Relaxed point defects in HfPb2O6 (P42/mnm)

Each is one defect in a periodic cell, named by the atoms that it adds and removes. Nearby atoms may have rearranged, and its site needn't be the most stable one. Unless it was free, the lattice is the bulk crystal's, which may come from another functional.

Pb in place of one O atom (Hf8O47Pb17, charge +5, atomic moments summing to 0.8 μB), loosely relaxed in r2SCAN:
72
Lattice="9.8572 0 0 0 9.8572 0 0 0 10.0462" pbc="T T T"
Hf 0.061 0.043 0
O 1.619 1.452 0.141
O 6.297 1.499 0.072
O 3.342 8.444 0.085
O 8.496 8.411 0.108
O 8.985 1.163 1.529
Pb 2.685 2.81 1.49
O 5.893 8.848 1.539
Pb 7.344 2.619 1.616
O 0.93 3.985 1.594
O 5.726 3.984 1.629
O 3.925 5.79 1.575
O 8.92 5.801 1.62
Pb 2.372 7.247 1.614
Pb 7.371 7.246 1.622
O 3.933 0.91 1.808
O 0.915 9.044 1.824
Pb 8.987 0.164 3.343
Pb 2.195 0.26 3.312
O 6.835 1.296 3.413
O 3.307 3.405 3.393
O 8.247 3.451 3.412
Pb 9.852 4.887 3.357
Pb 4.885 5.002 3.351
O 1.519 6.426 3.402
O 6.415 6.449 3.435
O 8.166 8.203 3.401
O 3.397 8.351 3.398
Pb 5.267 9.706 3.356
O 3.887 1.002 4.827
O 0.955 8.966 4.817
O 1.032 3.906 5.029
O 5.75 3.88 5.002
O 8.858 5.844 5.026
O 9.007 1.25 5.094
Hf 7.341 2.618 5.091
O 3.844 5.86 5.054
Hf 2.388 7.271 5.073
Hf 7.399 7.258 5.099
O 5.926 8.785 5.104
Hf 2.682 2.772 5.236
O 1.666 1.52 6.517
O 6.398 1.503 6.582
O 3.32 8.374 6.564
O 8.403 8.371 6.563
Pb 0.064 0.046 6.657
O 8.268 3.425 6.668
Pb 9.831 4.9 6.719
Pb 4.986 5.025 6.747
O 1.439 6.495 6.652
O 6.492 6.486 6.716
Pb 4.887 9.829 6.69
O 3.475 3.511 6.813
O 3.952 0.887 8.415
Pb 2.388 2.365 8.384
Pb 7.325 2.389 8.39
O 0.904 3.918 8.44
O 5.903 4.011 8.417
O 8.927 5.916 8.419
O 4.012 5.995 8.449
Pb 2.454 7.45 8.378
Pb 7.509 7.534 8.401
O 0.996 9.038 8.41
O 8.969 0.973 8.452
O 5.878 8.946 8.474
O 3.549 3.495 9.829
O 8.307 3.501 9.987
Hf 9.794 4.92 9.996
Hf 4.993 4.997 9.961
O 1.379 6.439 9.983
O 6.458 6.412 9.972
Hf 4.883 9.831 10.039
